Relaxed structures from a DFT study of the Σ21 (541)[-111] symmetric tilt grain boundary in fcc Ir

They can include metastable forms and reference structures, such as a clean host or a free molecule. Learned potentials proposed many of the starting structures, and made any amorphous part.

One form of the boundary (Ir80), relaxed in r2SCAN:
80
Lattice="6.6597 0 0 0 7.1933 0 0 0 24.4014" pbc="T T T"
Ir 3.335 4.637 0.05
Ir 1.105 6.171 0.318
Ir 5.555 0.53 0.745
Ir 3.335 2.042 1.045
Ir 1.122 3.6 1.258
Ir 5.523 5.167 1.49
Ir 3.32 6.682 1.877
Ir 1.127 1.01 2.264
Ir 5.564 2.555 2.499
Ir 3.327 4.128 2.692
Ir 1.062 5.663 2.879
Ir 5.561 0.035 3.443
Ir 3.342 1.491 3.804
Ir 1.123 3.089 3.949
Ir 5.568 4.658 4.061
Ir 1.163 0.727 5.303
Ir 5.571 2.084 5.303
Ir 3.4 3.738 5.303
Ir 1.438 5.368 5.303
Ir 3.859 6.396 5.303
Ir 5.568 4.658 6.545
Ir 1.123 3.089 6.656
Ir 3.342 1.491 6.802
Ir 5.561 0.035 7.163
Ir 1.062 5.663 7.727
Ir 3.327 4.128 7.913
Ir 5.564 2.555 8.107
Ir 1.127 1.01 8.342
Ir 3.32 6.682 8.728
Ir 5.523 5.167 9.116
Ir 1.122 3.6 9.348
Ir 3.335 2.042 9.561
Ir 5.555 0.53 9.86
Ir 1.105 6.171 10.287
Ir 3.335 4.637 10.556
Ir 5.551 3.079 10.791
Ir 1.114 1.537 11.04
Ir 3.33 0 11.403
Ir 5.545 5.657 11.767
Ir 1.108 4.114 12.016
Ir 3.325 2.556 12.25
Ir 5.554 1.022 12.519
Ir 1.105 6.664 12.946
Ir 3.325 5.152 13.245
Ir 5.538 3.593 13.459
Ir 1.137 2.026 13.69
Ir 3.339 0.511 14.078
Ir 5.532 6.184 14.464
Ir 1.096 4.638 14.699
Ir 3.333 3.066 14.893
Ir 5.598 1.53 15.079
Ir 1.099 7.158 15.643
Ir 3.318 5.702 16.004
Ir 5.536 4.104 16.15
Ir 1.092 2.536 16.261
Ir 2.801 0.797 17.504
Ir 5.221 1.825 17.504
Ir 3.26 3.455 17.504
Ir 1.088 5.109 17.504
Ir 5.496 6.466 17.504
Ir 1.092 2.536 18.746
Ir 5.536 4.104 18.857
Ir 3.318 5.702 19.003
Ir 1.099 7.158 19.364
Ir 5.598 1.53 19.928
Ir 3.333 3.066 20.114
Ir 1.096 4.638 20.308
Ir 5.532 6.184 20.543
Ir 3.339 0.511 20.929
Ir 1.137 2.026 21.317
Ir 5.538 3.593 21.548
Ir 3.325 5.152 21.762
Ir 1.105 6.664 22.061
Ir 5.554 1.022 22.488
Ir 3.325 2.556 22.757
Ir 1.108 4.114 22.991
Ir 5.545 5.657 23.241
Ir 3.33 0 23.604
Ir 1.114 1.537 23.967
Ir 5.551 3.079 24.216

One form of the boundary (Ir80), relaxed in r2SCAN:
80
Lattice="6.6597 0 0 0 7.1933 0 0 0 24.4581" pbc="T T T"
Ir 4.432 6.415 0.081
Ir 2.228 0.779 0.537
Ir 0 2.31 0.796
Ir 4.443 3.86 1.032
Ir 2.216 5.406 1.29
Ir 0 6.953 1.643
Ir 4.448 1.288 1.986
Ir 2.221 2.82 2.269
Ir 6.655 4.397 2.495
Ir 4.429 5.943 2.721
Ir 2.225 0.26 3.188
Ir 0.012 1.767 3.497
Ir 4.445 3.322 3.685
Ir 2.193 4.891 3.906
Ir 0.02 6.443 4.345
Ir 4.461 0.782 4.701
Ir 2.199 2.245 5.028
Ir 6.655 3.87 5.13
Ir 4.426 5.409 5.228
Ir 6.659 1.25 6.423
Ir 4.479 2.898 6.423
Ir 2.229 4.491 6.423
Ir 2.511 7.119 6.423
Ir 4.426 5.409 7.618
Ir 6.655 3.87 7.717
Ir 2.199 2.245 7.819
Ir 4.461 0.782 8.145
Ir 0.02 6.443 8.501
Ir 2.193 4.891 8.941
Ir 4.445 3.322 9.162
Ir 0.012 1.767 9.349
Ir 2.225 0.26 9.658
Ir 4.429 5.943 10.126
Ir 6.655 4.397 10.351
Ir 2.221 2.82 10.578
Ir 4.448 1.288 10.861
Ir 0 6.953 11.203
Ir 2.216 5.406 11.556
Ir 4.443 3.86 11.815
Ir 0 2.31 12.051
Ir 2.228 0.779 12.31
Ir 4.432 6.415 12.766
Ir 0 4.883 13.025
Ir 2.217 3.334 13.261
Ir 4.444 1.787 13.519
Ir 0 0.24 13.872
Ir 2.212 5.905 14.215
Ir 4.439 4.373 14.498
Ir 0.005 2.797 14.724
Ir 2.23 1.25 14.95
Ir 4.435 6.933 15.417
Ir 6.647 5.426 15.726
Ir 2.215 3.871 15.914
Ir 4.467 2.302 16.135
Ir 6.64 0.75 16.574
Ir 2.199 6.411 16.93
Ir 4.461 4.948 17.257
Ir 0.005 3.323 17.359
Ir 2.234 1.784 17.458
Ir 4.149 0.074 18.652
Ir 4.431 2.702 18.652
Ir 2.181 4.296 18.652
Ir 0.001 5.943 18.652
Ir 2.234 1.784 19.847
Ir 0.005 3.323 19.946
Ir 4.461 4.948 20.048
Ir 2.199 6.411 20.374
Ir 6.64 0.75 20.731
Ir 4.467 2.302 21.17
Ir 2.215 3.871 21.391
Ir 6.647 5.426 21.579
Ir 4.435 6.933 21.888
Ir 2.23 1.25 22.355
Ir 0.005 2.797 22.58
Ir 4.439 4.373 22.807
Ir 2.212 5.905 23.09
Ir 0 0.24 23.432
Ir 4.444 1.787 23.785
Ir 2.217 3.334 24.044
Ir 0 4.883 24.28

One form of the boundary (Ir160), relaxed in r2SCAN:
160
Lattice="13.3194 0 0 0 7.1933 0 0 0 24.4541" pbc="T T T"
Ir 11.106 0.253 0.207
Ir 4.438 0.254 0.255
Ir 8.867 1.801 0.479
Ir 2.231 1.81 0.584
Ir 0.001 3.348 0.828
Ir 6.662 3.346 0.844
Ir 11.101 4.885 1.126
Ir 4.453 4.887 1.197
Ir 8.896 6.417 1.441
Ir 2.222 6.425 1.496
Ir 6.651 0.792 1.705
Ir 13.305 0.784 1.69
Ir 11.079 2.345 1.89
Ir 4.432 2.304 2.035
Ir 8.873 3.847 2.3
Ir 2.244 3.853 2.424
Ir 0.019 5.365 2.674
Ir 6.693 5.395 2.661
Ir 4.44 6.945 2.936
Ir 11.094 6.902 2.872
Ir 8.854 1.29 3.095
Ir 2.211 1.279 3.218
Ir 13.25 2.843 3.395
Ir 6.712 2.83 3.515
Ir 4.547 4.338 3.791
Ir 11.073 4.376 3.837
Ir 8.847 5.825 4.203
Ir 2.22 5.926 4.229
Ir 13.277 0.224 4.321
Ir 6.635 0.291 4.348
Ir 11.06 1.812 4.411
Ir 8.921 0.863 5.622
Ir 3.143 1.121 5.622
Ir 0.86 2.366 5.622
Ir 5.283 2.399 5.622
Ir 9.282 3.503 5.622
Ir 2.915 3.749 5.622
Ir 6.761 4.684 5.622
Ir 0.016 4.989 5.622
Ir 4.587 6.278 5.622
Ir 11.103 6.462 5.622
Ir 11.06 1.812 6.832
Ir 13.277 0.224 6.922
Ir 6.635 0.291 6.895
Ir 8.847 5.825 7.04
Ir 2.22 5.926 7.015
Ir 11.073 4.376 7.406
Ir 4.547 4.338 7.452
Ir 6.712 2.83 7.728
Ir 13.25 2.843 7.848
Ir 2.211 1.279 8.025
Ir 8.854 1.29 8.148
Ir 4.44 6.945 8.307
Ir 11.094 6.902 8.371
Ir 0.019 5.365 8.569
Ir 6.693 5.395 8.582
Ir 2.244 3.853 8.82
Ir 8.873 3.847 8.944
Ir 4.432 2.304 9.209
Ir 11.079 2.345 9.353
Ir 6.651 0.792 9.539
Ir 13.305 0.784 9.553
Ir 2.222 6.425 9.747
Ir 8.896 6.417 9.802
Ir 4.453 4.887 10.046
Ir 11.101 4.885 10.117
Ir 0.001 3.348 10.416
Ir 6.662 3.346 10.4
Ir 2.231 1.81 10.659
Ir 8.867 1.801 10.764
Ir 4.438 0.254 10.988
Ir 11.106 0.253 11.036
Ir 0.006 5.906 11.256
Ir 6.665 5.907 11.257
Ir 2.227 4.376 11.493
Ir 8.883 4.364 11.602
Ir 4.437 2.829 11.869
Ir 11.092 2.817 11.978
Ir 6.654 1.286 12.213
Ir 13.313 1.287 12.214
Ir 2.213 6.94 12.434
Ir 8.881 6.939 12.482
Ir 4.452 5.392 12.706
Ir 11.089 5.383 12.811
Ir -0.001 3.845 13.055
Ir 6.657 3.847 13.071
Ir 2.219 2.308 13.353
Ir 8.866 2.306 13.424
Ir 4.423 0.776 13.668
Ir 11.097 0.768 13.723
Ir 0.014 6.41 13.917
Ir 6.669 6.402 13.932
Ir 2.24 4.848 14.117
Ir 8.887 4.889 14.262
Ir 4.446 3.346 14.527
Ir 11.075 3.341 14.651
Ir 6.627 1.798 14.888
Ir 13.3 1.828 14.901
Ir 2.226 0.291 15.099
Ir 8.88 0.249 15.163
Ir 4.466 5.904 15.323
Ir 11.108 5.915 15.445
Ir 0.069 4.35 15.622
Ir 6.608 4.363 15.742
Ir 8.773 2.855 16.018
Ir 2.247 2.817 16.064
Ir 4.472 1.368 16.43
Ir 11.099 1.267 16.456
Ir 0.042 6.969 16.548
Ir 2.259 5.382 16.638
Ir 6.684 6.902 16.575
Ir 2.216 0.731 17.849
Ir 8.733 0.916 17.849
Ir 13.303 2.204 17.849
Ir 6.558 2.509 17.849
Ir 10.404 3.444 17.849
Ir 4.037 3.69 17.849
Ir 8.036 4.794 17.849
Ir 12.459 4.827 17.849
Ir 10.176 6.072 17.849
Ir 4.399 6.331 17.849
Ir 2.259 5.382 19.059
Ir 6.684 6.902 19.122
Ir 0.042 6.969 19.149
Ir 11.099 1.267 19.242
Ir 4.472 1.368 19.267
Ir 2.247 2.817 19.633
Ir 8.773 2.855 19.679
Ir 6.608 4.363 19.955
Ir 0.069 4.35 20.075
Ir 11.108 5.915 20.252
Ir 4.466 5.904 20.375
Ir 8.88 0.249 20.534
Ir 2.226 0.291 20.598
Ir 6.627 1.798 20.809
Ir 13.3 1.828 20.796
Ir 11.075 3.341 21.047
Ir 4.446 3.346 21.171
Ir 8.887 4.889 21.436
Ir 2.24 4.848 21.58
Ir 0.014 6.41 21.78
Ir 6.669 6.402 21.766
Ir 4.423 0.776 22.03
Ir 11.097 0.768 21.974
Ir 2.219 2.308 22.344
Ir 8.866 2.306 22.273
Ir -0.001 3.845 22.643
Ir 6.657 3.847 22.627
Ir 11.089 5.383 22.886
Ir 4.452 5.392 22.991
Ir 8.881 6.939 23.215
Ir 2.213 6.94 23.263
Ir 6.654 1.286 23.484
Ir 13.313 1.287 23.483
Ir 11.092 2.817 23.72
Ir 4.437 2.829 23.829
Ir 8.883 4.364 24.096
Ir 2.227 4.376 24.205
Ir 0.006 5.906 24.441
Ir 6.665 5.907 24.44

One form of the boundary (Ir84), relaxed in r2SCAN:
84
Lattice="6.6597 0 0 0 7.1933 0 0 0 25.6987" pbc="T T T"
Ir 4.405 6 0.077
Ir 2.199 0.365 0.285
Ir 6.638 1.905 0.68
Ir 4.411 3.4 1
Ir 2.196 4.934 1.233
Ir 6.611 6.55 1.492
Ir 4.426 0.867 1.935
Ir 2.217 2.37 2.182
Ir 6.636 3.893 2.494
Ir 4.407 5.437 2.696
Ir 2.19 7.028 2.811
Ir 6.632 1.369 3.382
Ir 4.386 2.742 4.014
Ir 2.218 4.39 3.993
Ir 0.022 5.999 4.019
Ir 2.281 6.828 5.187
Ir 6.638 3.561 5.257
Ir 4.458 5.31 5.266
Ir 2.274 2.226 5.727
Ir 4.493 0.71 6.049
Ir 0.022 6.345 6.497
Ir 2.226 4.743 6.719
Ir 4.488 3.225 6.914
Ir 0.041 1.715 7.248
Ir 2.234 0.222 7.659
Ir 4.465 5.841 7.884
Ir 0.012 4.259 8.156
Ir 2.252 2.749 8.471
Ir 4.471 1.218 8.749
Ir 0.029 6.87 9.089
Ir 2.237 5.314 9.383
Ir 4.463 3.772 9.641
Ir 0.037 2.241 9.944
Ir 2.251 0.691 10.284
Ir 4.466 6.34 10.514
Ir 0.017 4.793 10.848
Ir 2.252 3.257 11.149
Ir 4.478 1.713 11.413
Ir 0.036 0.169 11.719
Ir 2.236 5.814 12.053
Ir 4.461 4.278 12.315
Ir 0.032 2.739 12.623
Ir 2.255 1.193 12.926
Ir 4.461 6.828 13.134
Ir 0.022 5.288 13.53
Ir 2.249 3.793 13.849
Ir 4.464 2.259 14.083
Ir 0.049 0.644 14.341
Ir 2.233 6.326 14.785
Ir 4.443 4.824 15.031
Ir 0.023 3.3 15.343
Ir 2.253 1.756 15.545
Ir 4.469 0.166 15.661
Ir 0.028 5.824 16.232
Ir 4.441 2.804 16.842
Ir 6.638 1.194 16.868
Ir 2.274 4.451 16.864
Ir 4.379 0.365 18.036
Ir 2.201 1.883 18.115
Ir 0.022 3.632 18.106
Ir 4.386 4.968 18.576
Ir 2.166 6.483 18.899
Ir 6.638 0.848 19.347
Ir 4.433 2.45 19.569
Ir 2.171 3.968 19.763
Ir 6.619 5.479 20.097
Ir 4.425 6.972 20.509
Ir 2.195 1.352 20.734
Ir 6.648 2.934 21.006
Ir 4.408 4.445 21.321
Ir 2.188 5.976 21.599
Ir 6.631 0.324 21.939
Ir 4.422 1.879 22.232
Ir 2.197 3.421 22.49
Ir 6.623 4.952 22.793
Ir 4.409 6.503 23.134
Ir 2.194 0.854 23.363
Ir 6.643 2.4 23.697
Ir 4.408 3.936 23.998
Ir 2.181 5.481 24.262
Ir 6.624 7.024 24.569
Ir 4.424 1.38 24.902
Ir 2.199 2.915 25.164
Ir 6.627 4.455 25.472

The cleaved cell (Ir80), relaxed in r2SCAN:
80
Lattice="6.6597 0 0 0 7.1933 0 0 0 37.4581" pbc="T T F"
Ir 4.535 5.398 7.017
Ir 0.027 3.909 7.297
Ir 2.214 2.362 7.528
Ir 4.432 0.727 7.784
Ir 6.657 6.418 8.085
Ir 2.248 4.888 8.293
Ir 4.447 3.279 8.534
Ir 0.006 1.761 8.841
Ir 2.198 0.252 9.098
Ir 4.416 5.931 9.538
Ir 0.005 4.391 9.846
Ir 2.221 2.853 10.091
Ir 4.452 1.316 10.377
Ir 0.01 6.966 10.721
Ir 2.231 5.425 10.997
Ir 4.444 3.866 11.276
Ir -0.001 2.331 11.557
Ir 2.223 0.785 11.799
Ir 4.431 6.423 12.176
Ir 0.001 4.889 12.471
Ir 2.223 3.341 12.724
Ir 4.443 1.785 13.003
Ir 6.649 0.242 13.367
Ir 2.211 5.914 13.655
Ir 4.443 4.381 13.957
Ir 0.011 2.817 14.213
Ir 2.234 1.258 14.435
Ir 4.44 6.941 14.869
Ir 6.652 5.436 15.202
Ir 2.222 3.894 15.397
Ir 4.466 2.313 15.616
Ir 6.631 0.758 16.07
Ir 2.206 6.431 16.384
Ir 4.457 4.962 16.719
Ir 0.005 3.346 16.838
Ir 2.226 1.808 16.935
Ir 4.161 0.095 18.102
Ir 4.431 2.723 18.133
Ir 2.187 4.325 18.131
Ir 0.002 5.966 18.115
Ir 2.237 1.785 19.319
Ir 0.012 3.335 19.42
Ir 4.47 4.975 19.523
Ir 2.213 6.425 19.87
Ir 6.639 0.749 20.205
Ir 4.467 2.306 20.647
Ir 2.225 3.883 20.87
Ir 6.656 5.425 21.079
Ir 4.442 6.934 21.405
Ir 2.234 1.252 21.818
Ir 0.016 2.807 22.041
Ir 4.453 4.374 22.295
Ir 2.222 5.906 22.597
Ir 0.005 0.24 22.906
Ir 4.452 1.788 23.256
Ir 2.228 3.335 23.524
Ir 0.005 4.877 23.786
Ir 4.435 6.405 24.078
Ir 2.229 0.761 24.453
Ir 0.004 2.308 24.726
Ir 4.451 3.856 24.999
Ir 2.221 5.393 25.283
Ir 0.003 6.949 25.575
Ir 4.444 1.3 25.903
Ir 2.227 2.829 26.191
Ir 0.021 4.397 26.45
Ir 4.457 5.935 26.723
Ir 2.23 0.275 27.063
Ir 0.005 1.807 27.351
Ir 4.456 3.359 27.616
Ir 2.204 4.897 27.929
Ir 6.638 6.414 28.316
Ir 4.446 0.729 28.609
Ir 2.228 2.238 28.936
Ir 0.037 3.854 29.148
Ir 4.443 5.383 29.363
Ir 2.213 6.888 29.661
Ir 6.654 1.321 29.913
Ir 4.474 2.872 30.159
Ir 2.32 4.365 30.441

The cleaved cell (Ir80), relaxed in r2SCAN:
80
Lattice="6.6597 0 0 0 7.1933 0 0 0 37.4581" pbc="T T F"
Ir 4.545 4.841 7.011
Ir 0.042 3.346 7.286
Ir 2.226 1.8 7.533
Ir 4.45 0.172 7.794
Ir 0.017 5.856 8.077
Ir 2.263 4.329 8.287
Ir 4.458 2.715 8.53
Ir 0.017 1.205 8.849
Ir 2.209 6.89 9.117
Ir 4.436 5.372 9.518
Ir 0.022 3.822 9.832
Ir 2.237 2.289 10.096
Ir 4.464 0.754 10.401
Ir 0.03 6.405 10.712
Ir 2.251 4.866 10.988
Ir 4.458 3.308 11.274
Ir 0.016 1.773 11.568
Ir 2.237 0.226 11.84
Ir 4.451 5.87 12.159
Ir 0.014 4.335 12.457
Ir 2.235 2.786 12.731
Ir 4.461 1.235 13.033
Ir 0.009 6.89 13.362
Ir 2.234 5.353 13.65
Ir 4.46 3.815 13.939
Ir 0.027 2.278 14.221
Ir 2.24 0.729 14.482
Ir 4.455 6.38 14.857
Ir 0.023 4.84 15.159
Ir 2.247 3.296 15.419
Ir 4.468 1.756 15.684
Ir 0.014 0.208 16.024
Ir 2.235 5.865 16.313
Ir 4.461 4.328 16.619
Ir 0.024 2.778 16.896
Ir 2.233 1.219 17.118
Ir 4.458 6.88 17.532
Ir 0.019 5.382 17.85
Ir 2.233 3.845 18.079
Ir 4.483 2.231 18.327
Ir 0.01 0.727 18.766
Ir 2.214 6.412 19.032
Ir 4.459 4.883 19.332
Ir 0.027 3.335 19.53
Ir 2.246 1.75 19.648
Ir 4.455 0.218 20.22
Ir 2.217 4.391 20.837
Ir 0.051 6.035 20.837
Ir 4.415 2.779 20.861
Ir 2.16 1.951 22.021
Ir 6.643 3.461 22.097
Ir 4.467 5.229 22.07
Ir 2.172 6.556 22.532
Ir 6.62 0.878 22.92
Ir 4.425 2.442 23.341
Ir 2.207 4.033 23.555
Ir 6.609 5.552 23.743
Ir 4.397 7.065 24.079
Ir 2.21 1.362 24.499
Ir 6.628 2.931 24.744
Ir 4.421 4.522 24.995
Ir 2.19 6.042 25.292
Ir 6.633 0.383 25.597
Ir 4.408 1.923 25.933
Ir 2.196 3.472 26.2
Ir 6.652 5.035 26.44
Ir 4.419 6.571 26.739
Ir 2.192 0.926 27.111
Ir 6.628 2.454 27.373
Ir 4.429 4.001 27.615
Ir 2.168 5.537 27.924
Ir 6.603 7.06 28.319
Ir 4.411 1.372 28.654
Ir 2.197 2.886 28.955
Ir 0.007 4.498 29.137
Ir 4.409 6.034 29.364
Ir 2.172 0.335 29.689
Ir 6.624 1.974 29.929
Ir 4.436 3.534 30.158
Ir 2.286 5.023 30.447

The cleaved cell (Ir80), relaxed in r2SCAN under constraints:
80
Lattice="6.6597 0 0 0 7.1933 0 0 0 37.4581" pbc="T T F"
Ir 4.534 5.39 7.036
Ir 0.027 3.904 7.308
Ir 2.217 2.356 7.536
Ir 4.43 0.722 7.792
Ir 6.657 6.413 8.092
Ir 2.248 4.881 8.31
Ir 4.45 3.276 8.549
Ir 0.007 1.753 8.844
Ir 2.199 0.244 9.104
Ir 4.414 5.93 9.561
Ir 0.005 4.391 9.859
Ir 2.223 2.85 10.098
Ir 4.451 1.31 10.383
Ir 0.007 6.957 10.724
Ir 2.232 5.419 11.018
Ir 4.445 3.865 11.286
Ir 0 2.325 11.552
Ir 2.225 0.777 11.799
Ir 4.432 6.415 12.239
Ir 0 4.883 12.498
Ir 2.217 3.334 12.734
Ir 4.444 1.787 12.993
Ir 0 0.24 13.346
Ir 2.212 5.905 13.688
Ir 4.439 4.373 13.971
Ir 0.005 2.797 14.198
Ir 2.23 1.25 14.423
Ir 4.435 6.933 14.89
Ir 6.647 5.426 15.199
Ir 2.215 3.871 15.387
Ir 4.467 2.302 15.608
Ir 6.64 0.75 16.047
Ir 2.199 6.411 16.404
Ir 4.461 4.948 16.73
Ir 0.005 3.323 16.832
Ir 2.234 1.784 16.931
Ir 4.149 0.074 18.126
Ir 4.431 2.702 18.126
Ir 2.181 4.296 18.126
Ir 0.001 5.943 18.126
Ir 2.234 1.784 19.32
Ir 0.005 3.323 19.419
Ir 4.461 4.948 19.521
Ir 2.199 6.411 19.848
Ir 6.64 0.75 20.204
Ir 4.467 2.302 20.643
Ir 2.215 3.871 20.864
Ir 6.647 5.426 21.052
Ir 4.435 6.933 21.361
Ir 2.23 1.25 21.828
Ir 0.005 2.797 22.054
Ir 4.439 4.373 22.28
Ir 2.212 5.905 22.563
Ir 0 0.24 22.906
Ir 4.444 1.787 23.259
Ir 2.217 3.334 23.517
Ir 0 4.883 23.753
Ir 4.432 6.415 24.012
Ir 2.224 0.761 24.446
Ir 6.658 2.311 24.72
Ir 4.445 3.863 24.981
Ir 2.215 5.397 25.261
Ir 6.655 6.95 25.561
Ir 4.436 1.303 25.892
Ir 2.221 2.832 26.18
Ir 0.014 4.404 26.431
Ir 4.45 5.941 26.694
Ir 2.223 0.277 27.051
Ir 6.658 1.81 27.34
Ir 4.451 3.366 27.597
Ir 2.197 4.902 27.908
Ir 6.63 6.418 28.301
Ir 4.438 0.732 28.595
Ir 2.222 2.241 28.925
Ir 0.031 3.857 29.131
Ir 4.436 5.386 29.34
Ir 2.205 6.891 29.648
Ir 6.647 1.325 29.902
Ir 4.468 2.878 30.141
Ir 2.313 4.371 30.423
